Relaxed structures from a DFT study of the reaction H* + H* → H2(g) (recombinative desorption) at neighbouring atoms of two dimers in one row (Si-H and Si-H) on H-covered Si(001)-2×1, with one Sb atom as the first atom's partner in its dimer

They can include metastable forms and reference structures, such as a clean host or a free molecule. Learned potentials proposed many of the starting structures, and made any amorphous part.

A slab (H47SbSi111), relaxed in r2SCAN+rVV10 with the first 64 atoms held:
159
Lattice="15.3748 0 0 0 15.3748 0 0 0 25" pbc="T T F"
H 1.922 0.789 6
H 5.766 0.789 6
H 9.609 0.789 6
H 13.453 0.789 6
H 1.922 3.055 6
H 5.766 3.055 6
H 9.609 3.055 6
H 13.453 3.055 6
H 1.922 4.633 6
H 5.766 4.633 6
H 9.609 4.633 6
H 13.453 4.633 6
H 1.922 6.899 6
H 5.766 6.899 6
H 9.609 6.899 6
H 13.453 6.899 6
H 1.922 8.476 6
H 5.766 8.476 6
H 9.609 8.476 6
H 13.453 8.476 6
H 1.922 10.742 6
H 5.766 10.742 6
H 9.609 10.742 6
H 13.453 10.742 6
H 1.922 12.32 6
H 5.766 12.32 6
H 9.609 12.32 6
H 13.453 12.32 6
H 1.922 14.586 6
H 5.766 14.586 6
H 9.609 14.586 6
H 13.453 14.586 6
Si 1.922 1.922 6.968
Si 5.766 1.922 6.968
Si 9.609 1.922 6.968
Si 13.453 1.922 6.968
Si 1.922 5.766 6.968
Si 5.766 5.766 6.968
Si 9.609 5.766 6.968
Si 13.453 5.766 6.968
Si 1.922 9.609 6.968
Si 5.766 9.609 6.968
Si 9.609 9.609 6.968
Si 13.453 9.609 6.968
Si 1.922 13.453 6.968
Si 5.766 13.453 6.968
Si 9.609 13.453 6.968
Si 13.453 13.453 6.968
Si 0 1.922 8.327
Si 3.844 1.922 8.327
Si 7.687 1.922 8.327
Si 11.531 1.922 8.327
Si 0 5.766 8.327
Si 3.844 5.766 8.327
Si 7.687 5.766 8.327
Si 11.531 5.766 8.327
Si 0 9.609 8.327
Si 3.844 9.609 8.327
Si 7.687 9.609 8.327
Si 11.531 9.609 8.327
Si 0 13.453 8.327
Si 3.844 13.453 8.327
Si 7.687 13.453 8.327
Si 11.531 13.453 8.327
Si 3.877 0 9.684
Si 7.653 0 9.682
Si 11.565 0 9.683
Si 15.344 0 9.682
Si 3.876 3.844 9.683
Si 7.655 3.844 9.684
Si 11.562 3.844 9.685
Si 15.342 3.844 9.684
Si 3.877 7.687 9.685
Si 7.654 7.687 9.684
Si 11.566 7.687 9.684
Si 15.342 7.687 9.685
Si 3.876 11.531 9.684
Si 7.655 11.531 9.684
Si 11.562 11.53 9.685
Si 15.342 11.531 9.684
Si 1.923 0 10.958
Si 9.608 0 10.954
Si 1.922 3.844 10.958
Si 9.608 3.847 10.962
Si 1.922 7.687 10.959
Si 9.61 7.687 10.955
Si 1.922 11.531 10.958
Si 9.608 11.528 10.962
Si 5.766 0 11.126
Si 13.456 0 11.122
Si 5.765 3.842 11.124
Si 13.452 3.843 11.126
Si 5.767 7.687 11.128
Si 13.454 7.687 11.128
Si 5.765 11.532 11.124
Si 13.452 11.531 11.126
Si 1.923 1.922 12.274
Si 9.609 1.92 12.271
Si 1.923 5.765 12.275
Si 9.607 5.774 12.277
Si 1.922 9.609 12.275
Si 9.607 9.601 12.277
Si 1.923 13.453 12.274
Si 9.609 13.455 12.27
Si 5.766 1.922 12.527
Si 13.455 1.92 12.525
Si 5.767 5.763 12.527
Si 13.455 5.765 12.529
Si 5.767 9.612 12.527
Si 13.455 9.61 12.529
Si 5.766 13.453 12.527
Si 13.455 13.455 12.524
Si 0.11 1.921 13.767
Si 3.735 1.922 13.767
Si 7.798 1.921 13.767
Si 11.423 1.91 13.76
Si 11.418 5.746 13.755
Si 0.111 5.765 13.77
Si 3.736 5.765 13.768
Si 7.8 5.76 13.769
Si 0.111 9.609 13.77
Si 3.736 9.61 13.768
Si 7.799 9.614 13.769
Si 11.418 9.629 13.755
Si 0.11 13.453 13.767
Si 3.735 13.453 13.767
Si 7.798 13.454 13.766
Si 11.423 13.465 13.76
Si 0.719 0 14.987
Si 3.127 0 14.987
Si 8.406 0 14.987
Si 10.814 0 14.986
Si 0.718 3.843 14.988
Si 3.127 3.843 14.987
Si 8.415 3.839 14.987
Si 10.824 3.827 14.975
Si 0.72 7.687 14.989
Si 3.128 7.687 14.987
Si 8.339 7.687 15.004
Si 0.718 11.532 14.988
Si 3.127 11.531 14.987
Si 8.415 11.537 14.987
Si 10.823 11.548 14.975
Sb 10.966 7.687 15.434
H 0.183 0 16.38
H 3.662 0.001 16.381
H 7.87 -0.001 16.38
H 11.354 0 16.378
H 0.182 3.842 16.381
H 3.662 3.843 16.381
H 7.882 3.84 16.382
H 11.366 3.842 16.366
H 0.185 7.687 16.383
H 3.665 7.688 16.38
H 7.701 7.686 16.354
H 0.183 11.532 16.382
H 3.663 11.532 16.381
H 7.882 11.536 16.381
H 11.365 11.534 16.366

A slab (H45SbSi111), relaxed in r2SCAN+rVV10 with the first 64 atoms held:
157
Lattice="15.3748 0 0 0 15.3748 0 0 0 25" pbc="T T F"
H 1.922 0.789 6
H 5.766 0.789 6
H 9.609 0.789 6
H 13.453 0.789 6
H 1.922 3.055 6
H 5.766 3.055 6
H 9.609 3.055 6
H 13.453 3.055 6
H 1.922 4.633 6
H 5.766 4.633 6
H 9.609 4.633 6
H 13.453 4.633 6
H 1.922 6.899 6
H 5.766 6.899 6
H 9.609 6.899 6
H 13.453 6.899 6
H 1.922 8.476 6
H 5.766 8.476 6
H 9.609 8.476 6
H 13.453 8.476 6
H 1.922 10.742 6
H 5.766 10.742 6
H 9.609 10.742 6
H 13.453 10.742 6
H 1.922 12.32 6
H 5.766 12.32 6
H 9.609 12.32 6
H 13.453 12.32 6
H 1.922 14.586 6
H 5.766 14.586 6
H 9.609 14.586 6
H 13.453 14.586 6
Si 1.922 1.922 6.968
Si 5.766 1.922 6.968
Si 9.609 1.922 6.968
Si 13.453 1.922 6.968
Si 1.922 5.766 6.968
Si 5.766 5.766 6.968
Si 9.609 5.766 6.968
Si 13.453 5.766 6.968
Si 1.922 9.609 6.968
Si 5.766 9.609 6.968
Si 9.609 9.609 6.968
Si 13.453 9.609 6.968
Si 1.922 13.453 6.968
Si 5.766 13.453 6.968
Si 9.609 13.453 6.968
Si 13.453 13.453 6.968
Si 0 1.922 8.327
Si 3.844 1.922 8.327
Si 7.687 1.922 8.327
Si 11.531 1.922 8.327
Si 0 5.766 8.327
Si 3.844 5.766 8.327
Si 7.687 5.766 8.327
Si 11.531 5.766 8.327
Si 0 9.609 8.327
Si 3.844 9.609 8.327
Si 7.687 9.609 8.327
Si 11.531 9.609 8.327
Si 0 13.453 8.327
Si 3.844 13.453 8.327
Si 7.687 13.453 8.327
Si 11.531 13.453 8.327
Si 3.877 0 9.683
Si 7.654 0 9.682
Si 11.567 0 9.681
Si 15.345 0 9.681
Si 3.876 3.843 9.683
Si 7.656 3.844 9.684
Si 11.565 3.844 9.683
Si 15.343 3.843 9.683
Si 3.876 7.687 9.685
Si 7.655 7.688 9.686
Si 11.562 7.688 9.687
Si 15.341 7.687 9.684
Si 3.875 11.531 9.683
Si 7.656 11.53 9.686
Si 11.559 11.529 9.688
Si 15.341 11.531 9.684
Si 1.923 0 10.958
Si 9.611 0.002 10.95
Si 1.922 3.844 10.958
Si 9.611 3.845 10.958
Si 1.921 7.687 10.959
Si 9.606 7.691 10.965
Si 1.92 11.531 10.958
Si 9.605 11.525 10.971
Si 5.766 0.001 11.124
Si 13.458 0.001 11.12
Si 5.765 3.841 11.122
Si 13.454 3.842 11.124
Si 5.766 7.687 11.127
Si 13.454 7.687 11.127
Si 5.764 11.533 11.124
Si 13.452 11.532 11.125
Si 1.923 1.922 12.274
Si 9.611 1.92 12.268
Si 1.922 5.765 12.275
Si 9.612 5.772 12.275
Si 1.919 9.609 12.274
Si 9.608 9.603 12.301
Si 1.922 13.453 12.274
Si 9.612 13.456 12.27
Si 5.766 1.922 12.527
Si 13.456 1.919 12.523
Si 5.761 5.762 12.523
Si 13.457 5.763 12.527
Si 5.755 9.611 12.524
Si 13.458 9.609 12.528
Si 5.762 13.454 12.524
Si 13.457 13.458 12.522
Si 0.11 1.921 13.767
Si 3.736 1.922 13.767
Si 7.8 1.92 13.762
Si 11.424 1.91 13.758
Si 7.792 5.748 13.76
Si 11.422 5.742 13.753
Si 0.11 5.764 13.77
Si 3.734 5.764 13.769
Si 0.11 9.609 13.771
Si 3.729 9.61 13.769
Si 7.771 9.615 13.785
Si 11.43 9.628 13.765
Si 0.11 13.454 13.767
Si 3.734 13.453 13.768
Si 7.791 13.463 13.759
Si 11.428 13.468 13.757
Si 8.434 11.544 14.934
Si 0.719 0 14.987
Si 3.127 0.001 14.987
Si 8.407 0.003 14.986
Si 10.814 0.001 14.985
Si 0.718 3.842 14.988
Si 3.126 3.842 14.988
Si 8.416 3.834 14.985
Si 10.824 3.825 14.974
Si 0.718 7.686 14.989
Si 3.127 7.686 14.989
Si 8.359 7.677 14.954
Si 0.717 11.533 14.988
Si 3.125 11.532 14.989
Si 10.833 11.552 14.972
Sb 10.973 7.681 15.438
H 0.183 0 16.38
H 3.662 0.001 16.381
H 7.869 0.002 16.378
H 11.353 0.002 16.377
H 0.182 3.841 16.382
H 3.663 3.843 16.381
H 7.88 3.837 16.379
H 11.366 3.84 16.366
H 0.182 7.686 16.383
H 3.663 7.688 16.382
H 0.181 11.533 16.381
H 3.661 11.532 16.382
H 11.365 11.547 16.367

A slab (H45SbSi111), relaxed in r2SCAN+rVV10 with the first 64 atoms held:
157
Lattice="15.3748 0 0 0 15.3748 0 0 0 25" pbc="T T F"
H 1.922 0.789 6
H 5.766 0.789 6
H 9.609 0.789 6
H 13.453 0.789 6
H 1.922 3.055 6
H 5.766 3.055 6
H 9.609 3.055 6
H 13.453 3.055 6
H 1.922 4.633 6
H 5.766 4.633 6
H 9.609 4.633 6
H 13.453 4.633 6
H 1.922 6.899 6
H 5.766 6.899 6
H 9.609 6.899 6
H 13.453 6.899 6
H 1.922 8.476 6
H 5.766 8.476 6
H 9.609 8.476 6
H 13.453 8.476 6
H 1.922 10.742 6
H 5.766 10.742 6
H 9.609 10.742 6
H 13.453 10.742 6
H 1.922 12.32 6
H 5.766 12.32 6
H 9.609 12.32 6
H 13.453 12.32 6
H 1.922 14.586 6
H 5.766 14.586 6
H 9.609 14.586 6
H 13.453 14.586 6
Si 1.922 1.922 6.968
Si 5.766 1.922 6.968
Si 9.609 1.922 6.968
Si 13.453 1.922 6.968
Si 1.922 5.766 6.968
Si 5.766 5.766 6.968
Si 9.609 5.766 6.968
Si 13.453 5.766 6.968
Si 1.922 9.609 6.968
Si 5.766 9.609 6.968
Si 9.609 9.609 6.968
Si 13.453 9.609 6.968
Si 1.922 13.453 6.968
Si 5.766 13.453 6.968
Si 9.609 13.453 6.968
Si 13.453 13.453 6.968
Si 0 1.922 8.327
Si 3.844 1.922 8.327
Si 7.687 1.922 8.327
Si 11.531 1.922 8.327
Si 0 5.766 8.327
Si 3.844 5.766 8.327
Si 7.687 5.766 8.327
Si 11.531 5.766 8.327
Si 0 9.609 8.327
Si 3.844 9.609 8.327
Si 7.687 9.609 8.327
Si 11.531 9.609 8.327
Si 0 13.453 8.327
Si 3.844 13.453 8.327
Si 7.687 13.453 8.327
Si 11.531 13.453 8.327
Si 3.882 0 9.687
Si 7.654 0 9.683
Si 11.567 0.001 9.68
Si 15.344 0 9.683
Si 3.873 3.843 9.678
Si 7.654 3.843 9.679
Si 11.572 3.843 9.678
Si 15.346 3.843 9.681
Si 3.88 7.691 9.685
Si 7.659 7.689 9.685
Si 11.573 7.69 9.681
Si 15.345 7.689 9.684
Si 3.869 11.533 9.682
Si 7.647 11.529 9.688
Si 11.542 11.521 9.702
Si 15.334 11.532 9.684
Si 9.615 3.819 10.942
Si 9.611 15.36 10.947
Si 1.924 -0.001 10.957
Si 1.923 3.843 10.958
Si 1.924 7.691 10.959
Si 9.619 7.689 10.954
Si 1.915 11.536 10.957
Si 9.58 11.508 10.995
Si 5.761 3.837 11.113
Si 13.459 3.839 11.121
Si 5.773 7.705 11.128
Si 13.458 7.695 11.128
Si 5.753 11.549 11.124
Si 13.446 11.536 11.129
Si 5.772 15.371 11.133
Si 13.456 15.37 11.122
Si 9.639 5.754 12.235
Si 1.925 1.921 12.273
Si 9.612 1.906 12.266
Si 1.927 5.767 12.272
Si 1.918 9.615 12.273
Si 9.603 9.562 12.344
Si 1.923 13.455 12.277
Si 9.594 13.451 12.277
Si 5.769 1.926 12.527
Si 13.458 1.917 12.522
Si 5.746 5.767 12.496
Si 13.475 5.765 12.516
Si 5.755 9.633 12.528
Si 13.457 9.617 12.536
Si 5.789 13.457 12.546
Si 13.442 13.456 12.533
Si 7.788 5.744 13.702
Si 11.44 5.734 13.731
Si 0.112 1.921 13.766
Si 3.738 1.921 13.766
Si 7.802 1.934 13.764
Si 11.426 1.899 13.756
Si 0.12 5.767 13.77
Si 3.736 5.767 13.77
Si 0.112 9.616 13.775
Si 3.727 9.622 13.769
Si 11.437 9.684 13.785
Si 7.819 13.414 13.794
Si 11.406 13.449 13.763
Si 0.105 13.456 13.765
Si 3.742 13.455 13.765
Si 7.728 9.833 13.859
Si 8.505 7.789 14.542
Si 0.72 0 14.986
Si 3.129 -0.001 14.986
Si 8.394 0.001 14.978
Si 0.722 3.842 14.987
Si 3.13 3.842 14.986
Si 10.843 3.827 14.963
Si 8.438 3.862 14.977
Si 0.725 7.691 14.988
Si 3.134 7.694 14.985
Si 0.717 11.54 14.992
Si 3.125 11.542 14.994
Si 10.744 11.569 15.011
Si 10.803 15.368 14.982
Si 8.318 11.62 15.274
Sb 10.969 7.688 15.403
H 11.413 11.56 16.348
H 0.185 0.004 16.38
H 3.664 0.004 16.38
H 7.869 0.021 16.377
H 11.348 0.003 16.372
H 0.186 3.845 16.38
H 3.666 3.846 16.38
H 7.889 3.9 16.364
H 11.378 3.856 16.357
H 0.192 7.685 16.383
H 3.671 7.692 16.378
H 0.178 11.537 16.384
H 3.663 11.535 16.385
